Relaxed structures: P42/mnm MgF2(101) on P212121 BaSiO3(001)

1 cell of MgF2(101) on 1 of BaSiO3(001), with [010] along [100]; the film is strained by +1.5% and −0.4% in the plane and −0.3% along its normal. The learned potential PET-MAD placed the film on the substrate, for up to three pairs of terminations. DFT then relaxed up to 6 Å on each side of the interface, with the rest of the substrate held and the rest of the film rigid, and the same atoms of each slab alone.

The interface (6 Ba, 32 F, 16 Mg, 18 O and 6 Si atoms), relaxed in r2SCAN+rVV10:
78
Lattice="4.5694 0 0 0 5.5765 0 0 0 50.4" pbc="T T F"
O 3.473 2.272 6.577
Ba 1.258 3.793 6.867
O 3.467 5.154 7.364
Si 3.771 1.128 7.634
O 0.84 1.173 8.014
O 3.126 1.515 9.143
Si 1.502 1.656 9.462
O 1.205 3.227 9.651
Ba 3.545 4.535 10.317
O 1.159 0.664 10.667
O 3.412 3.43 12.701
Ba 1.054 1.756 13.024
O 3.398 0.448 13.612
Si 3.098 4.471 13.875
O 1.476 4.358 14.244
O 3.761 4.007 15.333
Si 0.814 3.893 15.702
O 1.114 2.341 15.965
Ba 3.339 1.032 16.552
O 1.127 4.935 16.876
O 3.48 2.109 18.973
Ba 1.239 3.722 19.182
O 3.447 5.063 19.693
Si 3.748 1.005 20.099
O 0.777 1.034 20.558
O 3.059 1.358 21.576
Si 1.463 1.624 21.973
O 1.305 3.225 21.962
Ba 3.675 4.378 22.5
O 1.006 0.808 23.261
F 3.752 2.745 24.615
F 3.354 5.417 24.779
Mg 0.241 1.121 25.151
Mg 2.56 3.904 25.626
F 1.577 2.275 26.122
F 1.071 5.025 26.102
F 3.914 1.022 27.122
F 3.415 3.776 27.305
Mg 2.51 2.134 27.932
Mg 0.233 5.01 27.924
F 1.641 0.548 28.688
F 1.137 3.358 28.68
F 3.426 2.096 29.703
F 3.935 4.912 29.716
Mg 2.532 0.495 30.466
Mg 0.249 3.283 30.466
F 1.143 1.666 31.22
F 1.639 4.454 31.22
F 3.428 0.419 32.23
F 3.922 3.206 32.231
Mg 0.249 1.591 32.985
Mg 2.532 4.379 32.985
F 1.639 2.762 33.739
F 1.143 5.551 33.739
F 3.922 1.515 34.75
F 3.428 4.303 34.75
Mg 2.532 2.688 35.504
Mg 0.249 5.476 35.504
F 1.639 1.07 36.259
F 1.143 3.859 36.258
F 3.428 2.611 37.269
F 3.922 5.399 37.269
Mg 2.532 0.996 38.023
Mg 0.249 3.784 38.024
F 1.143 2.167 38.777
F 1.639 4.955 38.778
F 3.429 0.928 39.796
F 3.921 3.716 39.796
Mg 0.227 2.106 40.554
Mg 2.556 4.894 40.554
F 1.157 0.499 41.259
F 1.627 3.287 41.26
F 3.913 2.013 42.38
F 3.439 4.802 42.381
Mg 0.384 0.37 43.047
Mg 2.401 3.158 43.048
F 1.606 1.623 43.831
F 1.176 4.409 43.83

The strained slab of P42/mnm MgF2(101) alone (32 F and 16 Mg atoms), relaxed in r2SCAN+rVV10:
48
Lattice="4.5694 0 0 0 5.5765 0 0 0 33.6" pbc="T T F"
F 3.894 2.666 7.218
F 3.455 5.455 7.219
Mg 0.115 1.125 7.989
Mg 2.667 3.913 7.989
F 1.632 2.263 8.659
F 1.153 5.054 8.66
F 3.916 0.991 9.778
F 3.436 3.78 9.778
Mg 2.511 2.17 10.483
Mg 0.272 4.958 10.483
F 1.639 0.56 11.245
F 1.145 3.349 11.246
F 3.421 2.11 12.263
F 3.932 4.898 12.263
Mg 2.534 0.496 13.023
Mg 0.25 3.284 13.023
F 1.144 1.667 13.776
F 1.64 4.455 13.777
F 3.43 0.419 14.787
F 3.923 3.207 14.787
Mg 0.25 1.592 15.542
Mg 2.534 4.38 15.542
F 1.64 2.763 16.296
F 1.144 5.552 16.296
F 3.923 1.515 17.307
F 3.43 4.304 17.306
Mg 2.534 2.688 18.061
Mg 0.25 5.476 18.061
F 1.64 1.071 18.815
F 1.144 3.86 18.815
F 3.43 2.612 19.826
F 3.923 5.4 19.826
Mg 2.534 0.997 20.58
Mg 0.25 3.785 20.581
F 1.144 2.168 21.334
F 1.64 4.956 21.335
F 3.43 0.929 22.353
F 3.923 3.716 22.353
Mg 0.228 2.107 23.111
Mg 2.557 4.894 23.111
F 1.158 0.5 23.816
F 1.628 3.288 23.817
F 3.915 2.014 24.937
F 3.44 4.803 24.938
Mg 0.386 0.371 25.603
Mg 2.402 3.159 25.605
F 1.607 1.624 26.388
F 1.178 4.41 26.387
